Relaxed structures from a DFT study of these cases:
- an In vacancy with added H near the interface of amorphous HfO2 on amorphous In2O3
- an In vacancy near the interface of amorphous HfO2 on amorphous In2O3

They can include metastable forms and reference structures, such as a clean host or a free molecule. Learned potentials proposed many of the starting structures, and made any amorphous part.

A periodic cell (Hf40In51O158, charge +3), relaxed in r2SCAN:
249
Lattice="11 0 0 0 11 0 0 0 26.2338" pbc="T T T"
O 10.916 9.474 0.065
O 0.048 4.517 0.16
Hf 5.295 5.502 0.17
Hf 7.74 8.242 0.292
O 5.858 9.488 0.264
O 9.522 7.232 0.38
O 1.131 0.785 0.532
In 9.802 0.216 0.558
O 7.714 0.891 0.656
O 3.767 6.574 0.788
In 1.658 5.733 0.879
O 2.762 3.684 0.973
In 0.75 2.876 1.277
O 2.828 9.58 1.28
In 5.768 0.377 1.37
O 3.808 1.259 1.569
In 4.509 8.381 1.64
O 8.688 9.519 1.696
O 9.924 1.951 1.791
In 7.974 2.884 1.927
O 5.612 4.771 1.996
O 6.645 7.583 2.021
In 10.614 8.47 2.03
In 2.184 0.175 2.491
O 1.203 7.196 2.455
O 6.11 2.128 2.562
In 4.218 3.178 2.583
O 0.817 4.601 2.645
O 8.331 4.698 3.078
O 0.257 10.223 3.188
O 5.705 10.204 3.218
O 1.362 1.948 3.252
In 6.647 5.98 3.392
In 7.556 9.047 3.443
In 10.231 5.549 3.633
O 9.543 7.625 3.749
O 4.269 7.697 3.65
In 10.319 1.427 3.835
O 8.282 1.926 3.95
In 2.465 6.652 4.018
O 3.413 4.673 4.107
In 6.362 0.988 4.463
O 4.276 2.169 4.528
In 1.534 3.674 4.467
O 2.73 10.599 4.549
O 10.405 3.44 4.776
O 6.979 7.57 4.918
O 7.899 10.403 4.958
In 4.365 9.232 5.089
In 8.26 3.639 5.221
O 6.378 4.983 5.236
O 0.911 5.704 5.166
In 0.888 9.7 5.167
O 2.356 8.141 5.621
O 10.776 0.563 5.682
In 4.727 3.841 5.716
O 9.096 5.546 5.679
In 8.964 7.578 5.891
In 3.201 1.059 6.044
O 6.721 2.463 6.081
O 5.117 10.982 6.072
O 1.845 2.77 6.389
O 10.373 8.997 6.521
In 9.042 10.724 6.596
In 6.102 6.545 6.692
In 10.789 4.913 6.792
O 4.284 5.474 7.089
O 4.753 8.237 7.146
O 4.245 2.545 7.415
O 9.762 3.118 7.418
In 2.857 7.037 7.363
In 0.37 1.671 7.468
O 1.915 0.038 7.554
O 7.457 7.9 7.632
In 5.977 1.389 7.676
O 1.603 5.21 7.976
O 10.16 6.512 8.049
O 7.488 10.934 7.97
O 10.172 0.194 8.408
In 2.866 3.684 8.429
In 6.013 9.412 8.441
O 7.315 5.143 8.573
In 0.357 9.38 8.596
O 1.657 7.807 8.813
O 4.675 0.089 8.931
In 8.664 3.434 9.148
In 8.491 6.905 9.165
O 1.454 2.3 9.333
O 6.639 2.404 9.465
In 2.652 0.471 9.564
In 0.612 6.054 9.637
O 9.614 8.85 9.679
In 8.686 10.87 9.932
O 4.003 4.428 10.034
In 5.983 4.369 9.961
O 10.144 4.561 10.08
O 6.74 10.046 10.378
O 1.362 10.114 10.436
O 9.237 1.943 10.629
In 5.612 0.814 10.758
O 3.327 7.24 10.878
O 4.707 7.596 11.05
In 0.206 2.936 11.051
O 7.889 7.299 11.063
O 3.647 1.274 11.251
O 1.477 4.693 11.38
O 0.406 7.124 11.435
O 7.254 4.44 11.585
In 9.633 8.302 11.766
In 1.903 8.632 11.765
In 3.429 5.203 11.905
O 9.043 10.332 11.999
O 5.136 6.781 12.167
O 6.742 1.206 12.404
In 8.194 2.765 12.462
O 0.902 1.615 12.683
In 7.36 6.22 12.714
O 10.128 3.708 12.875
In 0.052 5.551 12.909
In 3 2.162 13.034
O 4.418 3.702 13.091
O 0.279 9.041 13.231
O 3.264 9.03 13.333
In 7.388 10.468 13.321
O 9.32 6.906 13.39
In 10.501 10.962 13.369
O 6.324 8.622 13.7
O 3.215 6.156 13.758
O 9.237 1.557 13.994
O 1.56 3.898 14.122
O 7.233 3.46 14.307
Hf 4.437 7.676 14.254
O 6.09 6.065 14.42
O 3.73 0.915 14.516
Hf 0.106 2.631 14.578
O 8.956 9.518 14.652
In 2.322 10.316 14.745
Hf 5.371 4.058 14.879
O 0.501 6.269 14.854
O 0.619 0.539 15.11
Hf 10.398 8.011 15.142
O 6.965 0.36 15.18
O 6.357 8.551 15.193
Hf 2.273 5.434 15.46
Hf 8 2.157 15.699
O 9.69 3.581 15.699
O 1.21 8.773 15.684
O 3.542 3.828 15.849
O 8.95 6.411 16.097
O 3.485 7.118 16.052
Hf 4.93 0.554 16.219
O 3.817 9.77 16.19
O 5.912 2.529 16.304
Hf 7.022 6.758 16.368
O 0.952 2.509 16.549
Hf 8.148 10.037 16.538
O 9.271 0.745 16.612
O 5.744 5.185 16.658
O 9.849 8.863 16.968
Hf 9.348 4.743 17.296
Hf 2.457 8.5 17.294
Hf 0.216 0.835 17.402
O 1.843 5.101 17.399
O 7.128 8.39 17.428
O 6.336 10.843 17.494
O 3.628 1.179 17.569
O 8.082 3.178 17.555
Hf 2.607 3.127 17.658
O 1.417 10.283 17.935
Hf 6.297 3.941 18.088
O 7.602 5.638 18.235
O 0.86 7.462 18.154
O 4.429 3.436 18.545
O 10.636 4.496 18.741
O 8.533 10.134 18.773
O 1.525 1.663 18.911
O 10.105 1.532 18.993
Hf 10.265 8.606 19.024
O 3.309 8.974 19.11
Hf 6.523 9.641 19.098
Hf 2.959 0.09 19.333
Hf 1.288 5.834 19.383
O 5.835 7.837 19.549
O 2.145 3.874 19.614
O 3.218 6.233 19.696
O 9.013 7.314 19.818
O 4.977 10.751 19.859
Hf 0.237 2.939 20.092
O 6.141 4.484 20.124
Hf 7.136 6.425 20.301
Hf 8.931 0.532 20.352
O 10.54 10.034 20.404
O 7.199 1.79 20.519
Hf 4.098 3.645 20.523
O 0.452 7.573 20.661
Hf 4.035 7.666 20.653
O 3.661 1.676 20.782
O 7.174 10.195 21.007
O 2.1 10.62 21.103
O 0.328 4.974 21.152
O 9.584 2.457 21.268
O 8.489 5.138 21.274
Hf 5.658 0.751 21.519
O 5.477 6.645 21.678
Hf 7.482 3.472 21.783
O 1.126 2.481 21.907
Hf 9.908 6.583 21.875
O 3.213 4.676 21.967
O 7.836 7.551 22.018
Hf 0.868 9.243 21.954
O 5.396 2.823 22.131
O 2.744 8.009 22.177
O 9.157 0.146 22.319
Hf 2.514 1.026 22.703
O 10.006 8.549 22.744
O 4.28 10.87 22.693
Hf 8.025 9.534 22.892
Hf 1.313 4.423 22.99
O 0.725 0.274 23.216
Hf 10.23 1.696 23.157
O 6.513 4.739 23.214
O 0.509 6.391 23.314
O 8.216 2.716 23.444
O 6.764 0.261 23.475
Hf 6.632 6.723 23.535
Hf 4.457 4.335 23.583
O 6.177 8.76 23.663
O 2.986 2.745 23.787
O 10.741 3.554 23.879
O 9.021 6.289 23.947
O 1.179 8.911 24
Hf 2.638 7.239 24.147
O 4.688 6.307 24.265
O 2.545 5.185 24.409
Hf 5.016 10.236 24.512
O 3.002 0.327 24.783
Hf 10.459 7.83 24.8
O 8.578 9.029 24.848
O 9.396 1.059 24.926
Hf 7.424 1.706 25.025
O 3.586 8.83 25.008
In 9.399 4.61 25.181
O 5.44 1.065 25.511
O 4.947 3.78 25.474
O 6.831 6.6 25.678
O 1.3 7.291 25.749
Hf 1.875 9.937 25.743
In 3.494 2.143 25.836
O 7.879 3.506 26.089

A periodic cell (Hf40In51O158, charge +2, net moment 1 μB), relaxed in r2SCAN:
249
Lattice="11 0 0 0 11 0 0 0 26.2338" pbc="T T T"
O 10.86 9.514 0.012
Hf 7.693 8.158 0.239
O 5.823 9.488 0.245
Hf 5.54 5.523 0.31
O 9.505 7.173 0.268
O 10.961 4.573 0.413
O 3.842 6.476 0.503
O 1.038 0.864 0.557
In 1.768 5.7 0.62
In 9.813 0.254 0.655
O 7.723 0.877 0.741
O 2.698 3.697 0.991
O 2.765 9.723 1.117
In 5.722 0.36 1.396
In 0.738 2.913 1.401
In 4.279 8.318 1.387
O 3.776 1.306 1.605
O 6.441 7.202 1.624
O 8.635 9.332 1.705
O 9.872 2.002 1.932
In 10.704 8.354 1.911
In 7.906 2.9 2.038
O 5.584 4.609 2.072
O 1.494 7.286 2.068
In 2.099 0.19 2.459
O 6.108 2.016 2.668
In 4.208 3.093 2.712
O 8.279 4.813 2.847
O 1.006 4.791 2.899
O 0.172 10.22 3.054
O 5.602 10.191 3.23
O 1.327 1.984 3.282
In 6.535 5.926 3.409
O 4.202 7.552 3.364
In 7.45 9.211 3.379
In 10.122 5.332 3.587
In 2.341 6.49 3.784
O 10.088 7.468 3.774
In 10.253 1.504 3.967
O 8.228 2.13 4.158
O 3.531 4.537 4.171
O 7.176 7.55 4.494
O 2.632 10.624 4.509
In 6.332 0.985 4.621
In 1.63 3.621 4.628
O 4.345 2.025 4.693
In 4.178 9.108 4.787
O 10.48 3.485 4.872
O 7.911 10.498 4.945
In 0.744 9.64 5.024
O 2.181 8.105 5.275
O 6.402 4.969 5.389
O 9.162 5.506 5.622
O 1.354 5.613 5.576
In 9.01 7.551 5.629
O 10.659 0.514 5.729
In 8.253 3.577 5.671
In 4.782 3.695 5.887
O 5.075 10.677 6.124
In 3.206 0.878 6.17
O 6.651 2.338 6.35
O 1.859 2.573 6.414
O 4.568 7.902 6.521
O 10.366 8.955 6.516
In 8.941 10.556 6.731
In 10.792 4.909 6.857
In 6.037 6.404 6.966
In 2.613 6.785 6.978
O 7.574 8.036 7.105
O 4.162 5.209 7.264
In 0.33 1.658 7.518
O 9.608 3.2 7.513
O 4.18 2.312 7.612
O 1.855 10.943 7.649
In 5.594 9.293 7.848
In 5.964 1.28 8.046
O 10.105 6.484 8.102
O 1.514 4.996 8.173
O 7.395 10.68 8.214
O 10.105 0.224 8.441
In 3.026 3.716 8.596
O 7.319 5.339 8.552
O 1.705 7.73 8.617
In 0.459 9.411 8.563
In 8.38 7.319 8.898
O 5.781 7.503 8.926
O 4.681 10.813 8.947
O 1.494 2.254 9.34
In 8.51 3.719 9.331
O 6.815 2.437 9.519
In 2.812 0.451 9.591
In 0.556 6.117 9.605
O 9.589 8.954 9.659
In 8.617 0.085 10.005
In 5.971 5.865 10.127
O 4.396 4.375 10.174
O 10.162 4.601 10.264
O 1.466 10.084 10.436
O 9.319 2.01 10.71
In 0.288 2.917 10.994
O 7.91 7.173 10.974
In 5.465 2.652 11.093
O 3.638 1.607 11.163
O 6.684 0.136 11.292
O 1.576 4.644 11.401
O 0.436 7.186 11.379
O 7.201 4.369 11.472
In 9.632 8.293 11.695
In 1.899 8.704 11.865
In 3.499 5.042 12.008
O 9.036 10.306 12.016
O 5.313 6.433 12.079
O 3.239 7.125 12.095
O 6.74 1.32 12.249
In 8.377 2.843 12.471
O 0.859 1.58 12.695
In 7.54 6.104 12.734
In 0.144 5.579 12.804
O 4.596 3.408 12.972
O 10.22 3.758 12.953
In 2.918 2.09 13.08
O 0.223 9.032 13.249
O 9.411 6.896 13.332
In 7.321 10.399 13.293
In 10.485 10.962 13.394
O 6.296 8.514 13.524
O 3.261 9.18 13.453
Hf 4.415 7.551 13.897
O 9.251 1.572 14.002
O 1.67 3.82 14.121
O 3.874 5.563 14.095
O 7.175 3.365 14.206
O 6.444 5.978 14.46
O 3.74 0.949 14.586
Hf 0.122 2.654 14.605
O 0.68 6.322 14.712
O 8.878 9.455 14.656
Hf 5.333 4.133 14.851
In 2.344 10.367 14.872
O 6.059 8.505 15.004
O 6.939 0.358 15.118
O 0.608 0.57 15.138
Hf 10.411 8.001 15.111
Hf 2.358 5.411 15.492
Hf 7.973 2.196 15.682
O 9.665 3.621 15.678
O 1.153 8.846 15.711
O 3.344 7.24 15.839
O 3.559 3.723 15.919
O 9.008 6.466 16.087
Hf 4.911 0.621 16.291
O 5.918 2.591 16.307
Hf 7.027 6.808 16.308
O 3.759 9.901 16.425
Hf 8.178 10.098 16.531
O 9.263 0.815 16.6
O 0.921 2.54 16.589
O 5.659 5.298 16.643
O 9.844 8.915 16.936
Hf 9.344 4.781 17.283
Hf 2.426 8.518 17.269
O 7.079 8.504 17.3
Hf 0.178 0.868 17.444
O 1.883 5.107 17.396
O 8.056 3.243 17.531
O 6.393 10.985 17.514
O 3.626 1.227 17.679
Hf 2.6 3.115 17.698
Hf 6.255 4.012 18.036
O 1.335 10.293 17.984
O 0.822 7.436 18.083
O 7.586 5.703 18.161
O 4.417 3.502 18.564
O 10.639 4.506 18.717
O 8.554 10.161 18.767
O 10.063 1.573 19.025
O 1.485 1.672 18.955
Hf 10.262 8.626 18.959
Hf 6.539 9.71 19.073
O 3.193 9.004 19.158
Hf 2.908 0.113 19.395
Hf 1.278 5.838 19.355
O 5.851 7.89 19.449
O 2.133 3.888 19.646
O 3.215 6.254 19.614
O 9.021 7.326 19.76
O 4.951 10.722 19.891
Hf 0.214 2.968 20.134
O 6.174 4.497 20.081
Hf 7.152 6.449 20.226
Hf 8.947 0.558 20.411
O 10.548 10.016 20.374
Hf 4.109 3.681 20.541
O 7.212 1.801 20.565
O 0.464 7.535 20.567
Hf 4.044 7.689 20.557
O 3.67 1.708 20.765
O 7.209 10.245 20.997
O 0.294 4.96 21.141
O 8.477 5.16 21.231
O 1.985 10.735 21.216
O 9.576 2.492 21.321
Hf 5.637 0.788 21.529
O 5.493 6.649 21.529
Hf 7.481 3.501 21.8
Hf 9.904 6.568 21.846
Hf 0.884 9.134 21.821
O 1.091 2.494 21.965
O 3.207 4.73 21.975
O 7.831 7.584 21.972
O 5.391 2.86 22.124
O 2.774 8.064 22.073
O 9.269 0.162 22.376
O 10.013 8.555 22.658
O 4.258 10.945 22.721
Hf 2.491 1.099 22.816
Hf 8.03 9.577 22.881
Hf 1.322 4.47 23.002
O 0.653 6.491 23.149
O 6.488 4.792 23.17
Hf 10.225 1.798 23.28
Hf 6.519 6.805 23.396
O 6.77 0.32 23.483
O 8.207 2.765 23.488
Hf 4.457 4.414 23.612
O 6.14 8.838 23.589
O 0.812 0.581 23.76
O 3.008 2.838 23.804
O 9.213 6.288 23.878
O 1.162 9.035 23.873
O 10.751 3.678 23.977
O 4.593 6.438 24.004
Hf 2.63 7.31 24.058
O 2.502 5.235 24.478
Hf 5.026 10.313 24.53
Hf 10.453 7.891 24.711
O 8.541 9.013 24.795
O 3.135 0.459 24.859
O 3.521 8.928 24.944
O 9.374 1.131 25.022
Hf 7.442 1.779 25.1
In 9.39 4.758 25.326
O 6.91 6.554 25.424
O 4.985 3.896 25.499
O 5.491 1.134 25.575
O 1.237 7.314 25.601
Hf 1.775 10.139 25.575
In 3.555 2.269 25.882
O 7.845 3.578 26.156

A periodic cell (Hf40In51O158, charge +2, net moment 1 μB), relaxed in r2SCAN:
249
Lattice="11 0 0 0 11 0 0 0 26.2338" pbc="T T T"
O 10.866 9.521 0.016
Hf 7.69 8.167 0.248
O 5.821 9.503 0.25
Hf 5.517 5.545 0.298
O 9.504 7.192 0.287
O 10.941 4.579 0.42
O 3.817 6.496 0.504
O 1.036 0.874 0.554
In 9.808 0.257 0.662
O 7.72 0.882 0.744
In 1.749 5.708 0.655
O 2.687 3.707 0.989
O 2.767 9.742 1.117
In 5.718 0.374 1.399
In 0.729 2.913 1.387
In 4.273 8.331 1.394
O 3.774 1.324 1.608
O 6.418 7.221 1.621
O 8.632 9.35 1.713
O 9.864 2.008 1.936
In 10.701 8.372 1.917
In 7.901 2.913 2.036
O 5.568 4.633 2.063
O 1.499 7.321 2.078
In 2.097 0.203 2.461
O 6.105 2.033 2.671
In 4.208 3.11 2.712
O 1.003 4.823 2.891
O 8.253 4.82 2.87
O 0.165 10.243 3.06
O 5.598 10.214 3.241
O 1.321 2 3.274
In 6.501 5.953 3.412
O 4.207 7.562 3.378
In 7.451 9.243 3.391
In 10.108 5.351 3.571
In 2.335 6.515 3.794
O 10.094 7.485 3.782
In 10.251 1.519 3.973
O 8.221 2.14 4.164
O 3.53 4.555 4.173
O 7.18 7.57 4.485
O 2.629 10.639 4.511
In 6.325 1.006 4.633
In 1.627 3.638 4.613
O 4.345 2.047 4.704
In 4.177 9.122 4.801
O 10.479 3.51 4.859
In 0.739 9.656 5.028
O 7.899 10.518 4.97
O 2.181 8.125 5.286
O 6.38 5.001 5.404
In 8.229 3.608 5.649
O 9.153 5.522 5.611
O 1.363 5.627 5.577
In 9.002 7.566 5.633
O 10.65 0.53 5.739
In 4.762 3.72 5.904
O 5.066 10.695 6.135
In 3.202 0.899 6.171
O 6.638 2.368 6.365
O 1.849 2.576 6.389
O 4.563 7.92 6.544
O 10.362 8.971 6.52
In 10.79 4.913 6.831
In 8.939 10.571 6.752
In 6.024 6.418 7.009
In 2.607 6.8 6.986
O 7.569 8.07 7.106
O 4.148 5.228 7.296
In 0.332 1.676 7.517
O 9.597 3.211 7.492
O 4.16 2.346 7.644
O 1.859 10.962 7.651
In 5.594 9.328 7.857
In 5.96 1.329 8.076
O 10.072 6.463 8.089
O 1.493 4.987 8.174
O 7.399 10.727 8.243
O 10.113 0.244 8.465
O 7.274 5.38 8.595
O 1.67 7.727 8.607
In 0.475 9.435 8.564
In 3.033 3.76 8.653
In 8.368 7.337 8.897
O 5.804 7.552 8.947
O 4.693 10.85 8.965
O 1.475 2.272 9.344
In 8.497 3.759 9.276
O 6.79 2.525 9.535
In 2.816 0.483 9.588
In 0.522 6.115 9.591
O 9.62 8.944 9.644
In 8.616 0.116 10.028
In 5.952 5.973 10.227
O 4.389 4.457 10.26
O 10.103 4.626 10.28
O 1.528 10.066 10.435
O 9.267 2.055 10.714
In 0.239 2.913 10.987
O 7.911 7.201 10.976
O 3.624 1.681 11.142
In 5.454 2.732 11.121
O 6.698 0.222 11.379
O 1.504 4.64 11.36
O 3.394 7 11.353
O 0.5 7.174 11.387
O 7.041 4.542 11.61
In 9.712 8.321 11.668
In 2.015 8.63 11.803
O 4.783 7.08 11.899
O 9.044 10.293 11.997
In 3.37 4.988 12.07
O 6.71 1.428 12.285
In 8.336 2.919 12.475
O 0.837 1.586 12.681
In 0.132 5.576 12.813
In 7.582 6.282 12.815
O 4.546 3.43 13.021
O 10.196 3.774 12.956
In 2.899 2.054 13.077
O 6.441 8.363 13.194
O 0.338 9.075 13.236
O 9.481 6.955 13.328
In 7.283 10.27 13.268
O 3.313 8.961 13.426
In 10.45 10.949 13.416
O 9.258 1.598 13.989
O 3.829 5.719 13.993
O 1.682 3.833 14.078
Hf 4.665 7.63 14.117
O 7.189 3.402 14.238
O 6.344 6.007 14.425
O 3.72 0.838 14.51
Hf 0.133 2.645 14.586
O 8.941 9.457 14.636
O 0.694 6.316 14.709
In 2.313 10.258 14.769
Hf 5.347 4.131 14.85
O 6.949 0.32 15.068
O 0.623 0.545 15.122
Hf 10.436 8 15.127
O 6.117 8.426 15.355
Hf 2.379 5.451 15.497
Hf 7.979 2.152 15.657
O 9.683 3.591 15.679
O 1.188 8.791 15.722
O 3.567 3.762 15.884
O 3.414 7.182 15.99
O 9.009 6.442 16.066
Hf 4.895 0.571 16.246
O 5.907 2.545 16.274
Hf 7.041 6.815 16.376
O 3.732 9.864 16.351
Hf 8.158 10.047 16.507
O 9.251 0.763 16.587
O 0.941 2.514 16.562
O 5.711 5.256 16.645
O 9.877 8.926 16.932
Hf 9.347 4.748 17.274
Hf 2.449 8.51 17.307
Hf 0.184 0.843 17.422
O 1.853 5.082 17.377
O 8.06 3.198 17.511
O 7.297 8.411 17.506
O 6.356 10.857 17.452
O 3.628 1.202 17.633
Hf 2.602 3.109 17.679
Hf 6.275 3.969 18.045
O 1.34 10.284 17.998
O 0.82 7.432 18.09
O 7.613 5.651 18.202
O 4.423 3.472 18.548
O 10.636 4.488 18.714
O 8.569 10.207 18.776
O 1.503 1.672 18.933
O 10.085 1.567 19.013
Hf 10.259 8.628 18.963
Hf 6.572 9.694 19.095
O 3.218 9.015 19.176
Hf 1.269 5.831 19.348
Hf 2.922 0.12 19.397
O 5.838 7.893 19.485
O 2.141 3.885 19.629
O 3.207 6.259 19.594
O 9.039 7.318 19.791
O 4.975 10.753 19.868
Hf 0.226 2.959 20.124
O 6.165 4.485 20.08
Hf 7.157 6.441 20.229
Hf 8.963 0.564 20.41
O 10.552 10.012 20.383
Hf 4.113 3.678 20.531
O 7.221 1.806 20.559
O 0.477 7.538 20.572
Hf 4.041 7.668 20.574
O 3.669 1.708 20.767
O 7.215 10.25 21.012
O 0.298 4.959 21.13
O 8.472 5.159 21.245
O 1.993 10.731 21.214
O 9.59 2.49 21.316
Hf 5.644 0.789 21.523
O 5.492 6.623 21.541
Hf 7.482 3.498 21.808
Hf 9.906 6.573 21.844
Hf 0.888 9.133 21.828
O 1.1 2.491 21.96
O 3.212 4.731 21.962
O 7.827 7.588 21.975
O 5.396 2.859 22.12
O 2.777 8.057 22.091
O 9.277 0.162 22.381
O 10.014 8.554 22.664
O 4.268 10.944 22.717
Hf 2.502 1.1 22.81
Hf 8.034 9.579 22.888
Hf 1.325 4.473 22.994
O 0.647 6.486 23.149
O 6.495 4.784 23.185
Hf 10.234 1.793 23.279
Hf 6.531 6.801 23.404
O 6.779 0.32 23.493
O 8.22 2.764 23.488
Hf 4.458 4.417 23.606
O 6.143 8.836 23.597
O 0.822 0.575 23.758
O 3.015 2.839 23.798
O 9.203 6.293 23.884
O 1.161 9.027 23.885
O 10.76 3.675 23.975
O 4.606 6.437 24.03
Hf 2.631 7.307 24.076
O 2.51 5.233 24.462
Hf 5.03 10.315 24.533
Hf 10.449 7.891 24.721
O 8.542 9.018 24.804
O 3.141 0.467 24.856
O 9.383 1.132 25.026
O 3.519 8.935 24.951
Hf 7.446 1.774 25.1
In 9.387 4.745 25.308
O 6.916 6.559 25.434
O 4.978 3.904 25.5
O 5.492 1.143 25.576
O 1.225 7.296 25.607
Hf 1.775 10.153 25.571
In 3.556 2.279 25.88
O 7.848 3.573 26.154

A periodic cell (Hf40In51O158, charge +2, net moment 1 μB), relaxed in r2SCAN:
249
Lattice="11 0 0 0 11 0 0 0 26.2338" pbc="T T T"
O 9.515 7.124 0.208
Hf 7.687 8.155 0.223
O 5.814 9.423 0.276
O 0.013 4.57 0.427
Hf 5.728 5.392 0.371
In 1.855 5.655 0.447
O 4.005 6.344 0.489
In 9.793 0.24 0.648
O 1.031 0.865 0.561
O 7.707 0.922 0.773
O 2.735 3.675 0.998
O 2.718 9.718 1.063
In 4.159 8.265 1.24
In 5.733 0.31 1.436
In 0.769 2.923 1.447
O 3.794 1.269 1.62
O 6.724 7.066 1.699
O 8.644 9.313 1.686
In 10.741 8.256 1.831
O 9.892 1.981 1.921
O 1.567 7.198 1.94
In 7.914 2.829 2.117
O 5.66 4.507 2.151
In 2.121 0.146 2.446
O 6.104 1.957 2.747
In 4.196 3.036 2.757
O 1.087 4.717 2.961
O 8.385 4.671 3.014
O 0.22 10.11 2.974
O 4.293 7.519 3.203
O 5.651 10.127 3.239
O 1.403 1.935 3.294
In 7.395 8.982 3.301
In 6.648 5.79 3.468
In 2.481 6.352 3.602
In 10.241 5.245 3.741
O 10.083 7.388 3.709
In 10.308 1.41 3.907
O 8.252 1.928 4.234
O 3.572 4.504 4.212
O 2.69 10.467 4.467
In 6.338 0.844 4.623
O 7.164 7.428 4.616
O 4.29 1.962 4.736
In 1.648 3.535 4.727
O 10.473 3.335 4.792
In 4.238 8.912 4.805
In 0.844 9.436 4.887
O 7.87 10.252 4.918
O 2.231 7.873 5.085
O 6.616 4.834 5.449
O 10.822 0.384 5.599
O 1.255 5.434 5.645
In 9.074 7.476 5.59
In 8.388 3.447 5.708
O 9.353 5.459 5.827
In 5.026 3.531 5.863
O 5.036 10.599 6.024
In 3.119 0.733 6.122
O 4.578 7.459 6.291
O 6.615 2.088 6.448
O 10.509 8.825 6.422
O 1.922 2.469 6.509
In 9.111 10.442 6.458
In 2.815 6.354 6.726
In 6.285 6.491 6.907
In 10.882 5.008 7.237
O 7.859 7.961 7.244
O 4.285 4.766 7.289
O 9.755 3.157 7.447
In 0.306 1.52 7.514
O 1.645 10.752 7.612
In 5.731 0.387 7.829
O 4.016 1.593 8.014
O 9.592 0.424 8.137
O 1.768 4.933 8.251
O 2.208 7.651 8.27
O 10.662 6.81 8.421
In 0.557 8.972 8.431
In 3.103 3.405 8.543
O 7.683 5.239 8.454
O 5.628 6.962 8.887
In 8.679 7.172 8.976
O 4.408 10.09 8.971
In 3.99 8.121 9.203
In 8.768 3.523 9.286
O 6.9 0.964 9.395
O 1.441 2.077 9.366
In 2.745 0.299 9.493
O 9.723 9.112 9.644
O 10.485 4.509 9.911
In 1.143 6 9.897
In 8.759 0.099 10.014
In 6.128 5.27 9.952
O 4.462 3.891 10.149
O 6.848 9.25 10.082
O 1.614 9.687 10.265
O 9.465 1.958 10.711
O 7.212 3.582 10.727
In 5.593 2.067 10.754
O 3.092 7.035 10.852
O 5.952 9.372 10.89
In 0.374 2.943 11.044
O 8.208 7.052 10.978
O 3.734 1.199 11.167
O 1.737 4.61 11.542
O 0.397 7.077 11.535
In 9.729 8.361 11.693
O 5.712 5.889 11.866
In 1.956 8.507 11.916
In 3.724 5.253 11.954
O 8.806 10.286 11.998
O 6.74 1.272 12.299
In 8.214 2.833 12.446
O 0.942 1.692 12.762
O 10.107 3.781 12.814
In 7.232 6.864 12.841
In 3.023 2.077 12.907
In 0.037 5.578 13.001
O 4.406 3.564 13.138
O 0.272 9.208 13.187
O 6.09 8.675 13.343
In 7.079 10.5 13.284
O 9.302 7.121 13.467
O 3.213 8.961 13.484
In 10.227 10.961 13.497
O 9.18 1.676 13.991
O 3.765 6.081 14.05
O 7.138 3.591 14.22
O 1.383 4.127 14.25
O 3.623 0.922 14.518
Hf 0.084 2.689 14.575
O 6.28 6.28 14.634
O 8.87 9.622 14.648
Hf 4.509 7.999 14.697
In 2.184 10.391 14.692
Hf 5.296 4.333 14.812
O 0.641 6.554 14.757
O 6.847 0.458 15.146
O 0.48 0.596 15.136
Hf 10.328 8.092 15.164
Hf 2.303 5.547 15.487
Hf 7.893 2.275 15.637
O 6.37 8.635 15.623
O 9.627 3.658 15.661
O 1.118 8.939 15.72
O 3.502 3.906 15.888
O 3.84 9.731 16.038
Hf 4.853 0.663 16.194
O 9.044 6.506 16.192
O 5.825 2.641 16.251
O 3.355 7.214 16.279
Hf 7.074 6.833 16.493
Hf 8.03 10.126 16.516
O 9.135 0.856 16.596
O 0.877 2.542 16.565
O 5.655 5.331 16.741
O 9.804 9.062 16.951
Hf 9.33 4.761 17.295
Hf 2.3 8.626 17.333
Hf 0.078 0.903 17.414
O 1.714 5.115 17.37
O 7.997 3.247 17.504
O 6.222 10.883 17.488
O 3.526 1.161 17.57
Hf 2.532 3.191 17.649
O 7.319 8.462 17.632
O 1.286 10.386 18.002
Hf 6.202 3.988 18.051
O 0.748 7.515 18.076
O 7.603 5.66 18.257
O 4.364 3.407 18.56
O 10.577 4.521 18.767
O 8.486 10.31 18.807
O 1.451 1.752 18.936
O 10.025 1.636 19.035
Hf 10.151 8.691 18.961
O 3.176 9.124 19.146
Hf 6.503 9.777 19.141
Hf 1.208 5.881 19.334
Hf 2.866 0.22 19.412
O 5.78 7.961 19.474
O 2.097 3.957 19.627
O 3.139 6.319 19.57
O 8.969 7.375 19.814
O 4.911 10.835 19.915
Hf 0.186 3.007 20.143
O 6.074 4.532 20.084
Hf 7.093 6.485 20.228
Hf 8.908 0.637 20.435
O 10.492 10.068 20.366
Hf 4.052 3.728 20.534
O 0.411 7.579 20.542
Hf 3.986 7.735 20.518
O 7.17 1.867 20.583
O 3.599 1.77 20.814
O 7.157 10.318 21.056
O 0.252 5.003 21.15
O 8.411 5.203 21.233
O 1.917 10.809 21.223
O 9.544 2.546 21.347
O 5.425 6.685 21.501
Hf 5.597 0.852 21.561
Hf 7.429 3.555 21.829
Hf 9.852 6.606 21.832
Hf 0.83 9.185 21.782
O 1.053 2.549 21.991
O 3.152 4.769 21.983
O 7.766 7.626 21.989
O 2.728 8.15 22.024
O 5.342 2.913 22.145
O 9.251 0.209 22.404
O 9.971 8.591 22.633
O 4.226 10.976 22.735
Hf 2.452 1.145 22.83
Hf 8.008 9.621 22.899
Hf 1.271 4.512 22.998
O 0.652 6.556 23.118
O 6.434 4.849 23.177
Hf 10.185 1.86 23.309
Hf 6.417 6.866 23.374
O 6.74 0.382 23.531
O 8.156 2.82 23.517
Hf 4.41 4.452 23.62
O 6.116 8.897 23.606
O 0.778 0.661 23.813
O 2.986 2.872 23.826
O 1.131 9.108 23.829
O 9.233 6.311 23.864
O 4.494 6.501 23.902
O 10.709 3.742 23.998
Hf 2.589 7.372 23.981
O 2.461 5.271 24.498
Hf 5 10.351 24.536
Hf 10.445 7.919 24.666
O 8.546 9.045 24.797
O 3.121 0.484 24.857
O 3.498 8.943 24.938
O 9.327 1.204 25.058
Hf 7.4 1.846 25.134
In 9.399 4.851 25.405
O 6.854 6.598 25.392
O 5.019 3.879 25.479
Hf 1.724 10.186 25.547
O 5.481 1.12 25.633
O 1.241 7.367 25.558
In 3.568 2.263 25.896
O 7.772 3.702 26.229
O 10.832 9.511 26.219
